Relaxed structures from a DFT study of Al(CH3CH(CH2)CH3)Cl adsorbed on Al/Rh-terminated RhAl(110)

They can include metastable forms and reference structures, such as a clean host or a free molecule. Learned potentials proposed many of the starting structures, and made any amorphous part.

A slab (Al33C4ClH9Rh32), relaxed in rev-vdW-DF2 with the first 32 atoms held:
79
Lattice="10.3569 0 0 -3.4523 9.7646 0 0 0 25" pbc="T T F"
Rh 0.863 1.221 6
Al 3.452 1.221 6
Rh 6.042 1.221 6
Al 8.631 1.221 6
Al 0 3.662 6
Rh 2.589 3.662 6
Al 5.178 3.662 6
Rh 7.768 3.662 6
Rh -0.863 6.103 6
Al 1.726 6.103 6
Rh 4.315 6.103 6
Al 6.905 6.103 6
Al -1.726 8.544 6
Rh 0.863 8.544 6
Al 3.452 8.544 6
Rh 6.042 8.544 6
Al 0 0 8.114
Rh 2.589 0 8.114
Al 5.178 0 8.114
Rh 7.768 0 8.114
Rh -0.863 2.441 8.114
Al 1.726 2.441 8.114
Rh 4.315 2.441 8.114
Al 6.905 2.441 8.114
Al -1.726 4.882 8.114
Rh 0.863 4.882 8.114
Al 3.452 4.882 8.114
Rh 6.042 4.882 8.114
Rh -2.589 7.324 8.114
Al 0 7.324 8.114
Rh 2.589 7.324 8.114
Al 5.179 7.324 8.114
Rh 0.872 1.22 10.204
Rh 6.041 1.226 10.182
Al 8.631 1.218 10.236
Al -0.002 3.662 10.242
Rh 2.591 3.655 10.203
Al 5.179 3.665 10.249
Rh 7.758 3.667 10.182
Rh -0.872 6.11 10.182
Al 1.729 6.104 10.234
Rh 4.322 6.098 10.186
Rh 0.857 8.544 10.182
Al 3.458 8.542 10.239
Rh 6.048 8.54 10.187
Al 3.45 1.222 10.264
Al 6.903 6.104 10.254
Al -1.73 8.543 10.251
Rh 9.462 2.44 12.229
Rh 0.852 4.914 12.228
Rh 2.598 7.311 12.236
Rh 4.331 9.763 12.241
Rh 2.615 0.027 12.315
Rh 4.3 2.413 12.305
Rh 6.034 4.871 12.263
Rh -2.581 7.333 12.263
Al 8.623 4.886 12.408
Al 5.181 7.322 12.433
Al 1.758 9.744 12.376
Al 0.024 0.005 12.462
Al 6.874 2.428 12.467
Al 1.666 2.484 12.548
Al 3.456 4.861 12.455
Al 0.001 7.358 12.458
Al 3.386 1.246 14.412
H 2.281 9.276 14.815
Cl 1.614 2.538 15.077
H 0.21 7.964 15.457
H 1.731 7.126 15.863
C 1.889 9.309 15.862
C 4.428 0.768 16.021
C 1.114 8.011 16.088
H 5.028 1.677 16.223
H 7.176 0.515 16.539
H 3.775 8.5 16.613
C 3.128 9.38 16.758
H 3.758 0.643 16.891
H 0.784 7.941 17.138
H 2.835 9.418 17.82

A slab (Al33C4ClH9Rh32), relaxed in rev-vdW-DF2 with the first 32 atoms held:
79
Lattice="10.3569 0 0 -3.4523 9.7646 0 0 0 25" pbc="T T F"
Rh 0.863 1.221 6
Al 3.452 1.221 6
Rh 6.042 1.221 6
Al 8.631 1.221 6
Al 0 3.662 6
Rh 2.589 3.662 6
Al 5.178 3.662 6
Rh 7.768 3.662 6
Rh -0.863 6.103 6
Al 1.726 6.103 6
Rh 4.315 6.103 6
Al 6.905 6.103 6
Al -1.726 8.544 6
Rh 0.863 8.544 6
Al 3.452 8.544 6
Rh 6.042 8.544 6
Al 0 0 8.114
Rh 2.589 0 8.114
Al 5.178 0 8.114
Rh 7.768 0 8.114
Rh -0.863 2.441 8.114
Al 1.726 2.441 8.114
Rh 4.315 2.441 8.114
Al 6.905 2.441 8.114
Al -1.726 4.882 8.114
Rh 0.863 4.882 8.114
Al 3.452 4.882 8.114
Rh 6.042 4.882 8.114
Rh -2.589 7.324 8.114
Al 0 7.324 8.114
Rh 2.589 7.324 8.114
Al 5.179 7.324 8.114
Rh 0.87 1.217 10.187
Rh 6.036 1.221 10.182
Al 8.636 1.218 10.239
Al 0.001 3.659 10.236
Rh 2.598 3.661 10.204
Rh 7.767 3.667 10.181
Rh -0.872 6.109 10.182
Al 1.725 6.104 10.242
Rh 4.317 6.096 10.203
Al 6.905 6.106 10.249
Al 3.455 8.545 10.235
Rh 6.048 8.54 10.186
Rh 0.855 8.551 10.182
Al 3.449 1.22 10.251
Al 5.177 3.664 10.264
Al -1.727 8.546 10.254
Rh -0.847 2.439 12.241
Rh 0.832 4.882 12.229
Rh 2.578 7.356 12.229
Rh 4.324 9.753 12.237
Rh 2.598 0.01 12.263
Rh 4.342 2.469 12.315
Rh 6.027 4.855 12.305
Rh 7.761 7.313 12.262
Al 0.003 -0.001 12.433
Al 6.938 2.421 12.376
Al -0.007 7.327 12.408
Al 5.181 0.035 12.459
Al 1.751 2.447 12.461
Al 3.393 4.925 12.549
Al 8.601 4.87 12.466
Al 5.183 7.302 12.455
Al 5.118 3.69 14.412
H 7.433 1.894 14.834
Cl 3.345 4.979 15.079
H 5.321 0.656 15.47
C 7.037 1.952 15.878
H 3.357 9.541 15.908
C 6.164 3.207 16.019
C 6.218 0.683 16.112
H 6.796 4.1 16.195
H 8.896 2.871 16.56
H 8.891 1.092 16.653
C 8.271 1.993 16.784
H 5.502 3.122 16.899
H 5.873 0.639 17.159
H 7.971 2.051 17.842

A slab (Al33C4ClH9Rh32), relaxed in rev-vdW-DF2 with the first 32 atoms held:
79
Lattice="10.3569 0 0 -3.4523 9.7646 0 0 0 25" pbc="T T F"
Rh 0.863 1.221 6
Al 3.452 1.221 6
Rh 6.042 1.221 6
Al 8.631 1.221 6
Al 0 3.662 6
Rh 2.589 3.662 6
Al 5.178 3.662 6
Rh 7.768 3.662 6
Rh -0.863 6.103 6
Al 1.726 6.103 6
Rh 4.315 6.103 6
Al 6.905 6.103 6
Al -1.726 8.544 6
Rh 0.863 8.544 6
Al 3.452 8.544 6
Rh 6.042 8.544 6
Al 0 0 8.114
Rh 2.589 0 8.114
Al 5.178 0 8.114
Rh 7.768 0 8.114
Rh -0.863 2.441 8.114
Al 1.726 2.441 8.114
Rh 4.315 2.441 8.114
Al 6.905 2.441 8.114
Al -1.726 4.882 8.114
Rh 0.863 4.882 8.114
Al 3.452 4.882 8.114
Rh 6.042 4.882 8.114
Rh -2.589 7.324 8.114
Al 0 7.324 8.114
Rh 2.589 7.324 8.114
Al 5.179 7.324 8.114
Rh 0.871 1.222 10.204
Rh 6.04 1.226 10.181
Al 8.632 1.218 10.237
Al 0 3.663 10.243
Rh 2.592 3.654 10.202
Al 5.179 3.668 10.247
Rh 7.76 3.668 10.182
Rh -0.871 6.11 10.183
Al 1.729 6.103 10.236
Rh 4.321 6.099 10.187
Rh 0.858 8.543 10.18
Al 3.457 8.54 10.241
Rh 6.047 8.541 10.188
Al 3.448 1.221 10.262
Al 6.904 6.105 10.254
Al -1.729 8.544 10.25
Rh 9.464 2.441 12.231
Rh 0.855 4.911 12.23
Rh 2.596 7.309 12.241
Rh 4.328 9.761 12.243
Rh 2.614 0.026 12.308
Rh 4.301 2.412 12.304
Rh 6.036 4.873 12.261
Rh -2.58 7.336 12.263
Al 6.875 2.432 12.45
Al -1.729 4.889 12.409
Al 5.179 7.322 12.435
Al 1.757 9.739 12.368
Al 0.023 0.006 12.457
Al 3.455 4.858 12.461
Al 0.004 7.356 12.47
Al 1.67 2.483 12.563
Al 3.45 1.269 14.411
H 6.215 0.174 14.874
Cl 1.637 2.48 15.103
H 6.074 2.626 15.454
C 5.914 0.487 15.902
C 4.379 0.517 15.989
H 7.597 1.881 16.009
C 6.503 1.877 16.142
H 0.529 9.252 16.083
H 2.697 8.209 16.635
H 4.173 9.2 16.762
H 4.061 1.056 16.9
C 3.075 9.219 16.852
H 6.284 2.214 17.169
H 2.822 9.458 17.898

A slab (Al33C4ClH9Rh32), relaxed in rev-vdW-DF2 with the first 32 atoms held:
79
Lattice="10.3569 0 0 -3.4523 9.7646 0 0 0 25" pbc="T T F"
Rh 0.863 1.221 6
Al 3.452 1.221 6
Rh 6.042 1.221 6
Al 8.631 1.221 6
Al 0 3.662 6
Rh 2.589 3.662 6
Al 5.178 3.662 6
Rh 7.768 3.662 6
Rh -0.863 6.103 6
Al 1.726 6.103 6
Rh 4.315 6.103 6
Al 6.905 6.103 6
Al -1.726 8.544 6
Rh 0.863 8.544 6
Al 3.452 8.544 6
Rh 6.042 8.544 6
Al 0 0 8.114
Rh 2.589 0 8.114
Al 5.178 0 8.114
Rh 7.768 0 8.114
Rh -0.863 2.441 8.114
Al 1.726 2.441 8.114
Rh 4.315 2.441 8.114
Al 6.905 2.441 8.114
Al -1.726 4.882 8.114
Rh 0.863 4.882 8.114
Al 3.452 4.882 8.114
Rh 6.042 4.882 8.114
Rh -2.589 7.324 8.114
Al 0 7.324 8.114
Rh 2.589 7.324 8.114
Al 5.179 7.324 8.114
Rh 0.869 1.217 10.187
Rh 6.035 1.221 10.182
Al 8.636 1.218 10.239
Al 0.001 3.659 10.236
Rh 2.598 3.661 10.204
Rh 7.767 3.667 10.182
Rh -0.872 6.109 10.182
Al 1.724 6.103 10.242
Rh 4.317 6.096 10.204
Al 6.905 6.106 10.25
Al 3.455 8.544 10.234
Rh 6.048 8.539 10.186
Rh 0.855 8.551 10.182
Al 3.448 1.219 10.25
Al 5.177 3.664 10.264
Al -1.728 8.545 10.253
Rh -0.847 2.439 12.24
Rh 0.831 4.881 12.229
Rh 2.578 7.354 12.229
Rh 4.324 9.752 12.236
Rh 2.597 0.009 12.263
Rh 4.34 2.466 12.313
Rh 6.025 4.853 12.307
Rh 7.76 7.312 12.263
Al 0.003 -0.001 12.432
Al 6.937 2.42 12.373
Al -0.007 7.327 12.408
Al 5.179 0.034 12.457
Al 1.751 2.446 12.461
Al 8.601 4.87 12.467
Al 5.182 7.301 12.456
Al 3.392 4.924 12.552
Al 5.112 3.676 14.412
H 7.415 1.884 14.794
Cl 3.345 4.97 15.084
H 5.327 0.618 15.465
C 7.037 1.929 15.847
H 3.383 9.515 15.857
C 6.152 3.172 16.015
C 6.239 0.648 16.086
H 6.772 4.068 16.218
H 8.902 2.862 16.496
H 8.917 1.082 16.572
C 8.291 1.975 16.725
H 5.483 3.059 16.887
H 5.919 0.589 17.139
H 8.014 2.02 17.791

A slab (Al33C4ClH9Rh32), relaxed in rev-vdW-DF2 with the first 32 atoms held:
79
Lattice="10.3569 0 0 -3.4523 9.7646 0 0 0 25" pbc="T T F"
Rh 0.863 1.221 6
Al 3.452 1.221 6
Rh 6.042 1.221 6
Al 8.631 1.221 6
Al 0 3.662 6
Rh 2.589 3.662 6
Al 5.178 3.662 6
Rh 7.768 3.662 6
Rh -0.863 6.103 6
Al 1.726 6.103 6
Rh 4.315 6.103 6
Al 6.905 6.103 6
Al -1.726 8.544 6
Rh 0.863 8.544 6
Al 3.452 8.544 6
Rh 6.042 8.544 6
Al 0 0 8.114
Rh 2.589 0 8.114
Al 5.178 0 8.114
Rh 7.768 0 8.114
Rh -0.863 2.441 8.114
Al 1.726 2.441 8.114
Rh 4.315 2.441 8.114
Al 6.905 2.441 8.114
Al -1.726 4.882 8.114
Rh 0.863 4.882 8.114
Al 3.452 4.882 8.114
Rh 6.042 4.882 8.114
Rh -2.589 7.324 8.114
Al 0 7.324 8.114
Rh 2.589 7.324 8.114
Al 5.179 7.324 8.114
Rh 0.871 1.221 10.204
Rh 6.04 1.226 10.182
Al 8.632 1.218 10.236
Al -0.001 3.663 10.243
Rh 2.593 3.654 10.203
Al 5.178 3.667 10.249
Rh 7.759 3.668 10.182
Rh -0.871 6.11 10.183
Al 1.729 6.103 10.236
Rh 4.321 6.098 10.187
Rh 0.858 8.543 10.181
Al 3.457 8.54 10.24
Rh 6.048 8.54 10.187
Al 3.449 1.221 10.263
Al 6.904 6.105 10.254
Al -1.728 8.543 10.25
Rh 9.462 2.441 12.23
Rh 0.854 4.912 12.229
Rh 2.596 7.309 12.241
Rh 4.329 9.761 12.239
Rh 2.614 0.025 12.308
Rh 4.3 2.411 12.309
Rh 6.036 4.872 12.262
Rh -2.58 7.335 12.263
Al 8.626 4.889 12.409
Al 5.18 7.321 12.434
Al 1.757 9.74 12.372
Al 0.023 0.005 12.456
Al 6.874 2.43 12.454
Al 3.455 4.858 12.462
Al 0.004 7.356 12.469
Al 1.668 2.483 12.556
Al 3.431 1.275 14.412
H 2.593 9.681 14.835
Cl 1.616 2.494 15.091
H 6.243 2.36 15.452
C 5.815 0.255 15.875
H 7.675 1.407 15.922
C 4.304 0.495 16.007
C 6.599 1.547 16.107
H 0.32 9.3 16.162
H 2.343 7.951 16.572
H 3.941 8.735 16.672
C 2.858 8.899 16.793
H 4.088 1.114 16.896
H 6.472 1.888 17.148
H 2.666 9.151 17.849
